Relaxed structures from a DFT study of an O vacancy holding one H in amorphous InGaZnO4 (cooled at 3 K/ps)

They can include metastable forms and reference structures, such as a clean host or a free molecule. Learned potentials proposed many of the starting structures, and made any amorphous part.

A periodic cell (Ga24HIn24O95Zn24, charge +1), relaxed in HSE06:
168
Lattice="12.854 0 0 0 12.854 0 0 0 12.854" pbc="T T T"
Ga 8.774 6.986 0.023
In 3.434 4.032 0.101
O 0.268 7.851 0.198
In 5.976 11.808 0.231
O 12.581 2.413 0.527
H 4.96 8.771 0.65
O 5.122 2.738 0.706
O 10.627 9.824 0.744
O 1.839 12.779 0.708
Ga 11.966 4.12 0.836
In 11.718 11.526 0.822
O 9.871 12.664 0.924
Zn 1.505 6.319 1
O 7.674 10.695 1.041
In 3.661 0.966 1.173
O 10.259 7.043 1.158
Ga 11.624 8.358 1.185
Ga 1.869 8.852 1.154
Zn 9.74 1.777 1.325
O 2.496 2.664 1.315
O 7.871 2.653 1.316
O 0.488 10.182 1.311
In 5.389 6.17 1.382
O 7.349 6.909 1.359
Zn 8.62 4.519 1.528
O 5.016 8.326 1.526
O 10.434 3.658 1.746
O 0.243 5.146 1.833
O 3.404 5.462 1.814
O 3.073 10.35 1.775
O 5.444 0.139 1.945
In 7.244 8.886 2.119
In 0.836 1.813 2.162
Zn 8.91 11.572 2.294
O 12.533 12.779 2.392
In 1.508 11.546 2.525
In 6.092 2.616 2.573
O 5.951 4.772 2.848
Ga 4.346 9.648 2.813
O 2.338 0.516 3.106
O 11.777 8.338 3.085
Zn 2.715 7.255 3.187
O 5.982 10.169 3.249
O 10.213 1.391 3.346
O 8.732 5.281 3.334
O 8.904 8.867 3.283
In 10.089 6.981 3.394
Zn 3.736 4.445 3.606
Zn 6.065 12.084 3.586
O 4.294 2.571 3.707
Ga 11.401 0.054 3.828
O 12.82 2.869 3.801
O 10.535 11.239 3.79
O 7.962 12.274 3.844
In 10.73 3.547 3.859
In 0.44 5.351 3.875
Ga 7.07 5.647 4.043
O 11.346 5.46 4.249
Ga 11.652 9.767 4.2
O 3.525 8.9 4.257
O 0.584 10.531 4.312
Ga 3.532 1.064 4.368
O 6.934 2.184 4.373
O 6.636 7.449 4.359
O 3.884 6.21 4.525
O 4.459 12.348 4.728
In 8.658 1.304 4.769
O 1.349 7.152 4.792
O 1.993 4.418 4.901
Zn 8.217 8.409 5.06
Zn 1.735 9.087 5.087
Zn 8.944 11.32 5.252
O 9.886 7.545 5.424
O 12.207 0.288 5.465
Zn 1.067 2.688 5.452
O 9.916 2.895 5.632
In 4.916 7.857 5.559
O 6.76 4.93 5.697
O 2.456 1.376 5.814
Ga 2.472 6.018 5.906
Zn 6.362 3.042 5.958
O 11.598 9.943 6.112
Ga 3.978 11.283 6.138
O 9.239 0.072 6.277
In 0.24 11.482 6.32
O 8.514 9.831 6.444
O 5.151 9.909 6.402
Zn 11.217 1.573 6.54
O 2.239 10.572 6.507
Zn 10.429 6.543 6.872
O 3.516 7.153 7.021
O 4.944 2.598 7.121
O 0.093 2.611 7.2
Ga 3.525 1.54 7.296
O 1.293 5.605 7.347
Ga 6.937 5.802 7.276
O 6.285 7.586 7.319
Ga 10.217 9.618 7.35
O 3.945 12.553 7.533
O 7.633 2.626 7.59
O 11.246 4.987 7.561
In 9.487 3.79 7.695
In 6.753 9.792 7.673
O 8.661 5.745 7.818
Zn 8.471 0.77 7.919
Ga 0.046 4.369 7.908
O 10.248 1.897 8.12
O 6.91 11.898 8.248
O 10.23 8.041 8.293
O 0.57 12.031 8.362
O 5.761 5.043 8.477
O 10.221 11.058 8.492
O 2.557 2.307 8.61
Zn 1.685 6.99 8.643
In 4.736 6.873 8.76
In 2.278 10.775 8.761
In 6.022 2.955 8.9
Ga 5.252 12.298 8.893
In 0.74 1.393 8.956
O 1.924 8.804 9.194
Zn 8.692 7.102 9.328
O 4.255 10.873 9.533
Zn 8.519 11.343 9.527
O 5.118 1.111 9.635
Zn 2.68 4.021 9.622
O 7.497 9.573 9.575
O 0.613 4.006 9.682
O 3.106 5.934 9.692
O 8.768 0.58 9.905
O 9.782 3.74 9.927
O 11.861 1.011 10.031
Ga 10.123 1.904 9.982
Zn 11.285 7.868 9.962
In 11.559 11.521 10.02
O 0.18 6.879 10.146
O 6.973 6.89 10.196
O 4.76 8.233 10.389
O 12.039 9.573 10.483
O 1.985 0.6 10.572
Ga 3.695 1.297 10.822
O 6.741 3.449 10.765
O 9.916 6.77 10.864
Ga 6.598 8.622 10.912
Ga 0.381 5.28 11.025
O 3.57 3.096 11.097
Zn 6.535 5.299 11.118
In 0.94 8.729 11.107
Ga 3.887 9.785 11.12
O 2.132 10.667 11.08
Ga 9.99 4.958 11.23
O 9.65 11.347 11.236
Zn 3.46 6.722 11.477
Ga 9.084 0.12 11.899
Ga 1.589 12.22 11.884
O 12.532 12.193 11.888
Zn 12.062 1.325 11.965
O 10.065 1.71 11.96
O 11.706 4.787 11.99
O 5.443 10.011 12.129
O 4.342 0.19 12.188
O 1.868 5.396 12.152
O 7.995 8.503 12.176
O 7.308 0.316 12.28
O 4.933 5.629 12.283
O 2.787 8.462 12.252
In 6.76 2.276 12.386
O 8.578 5.145 12.481
Zn 9.047 10.045 12.535
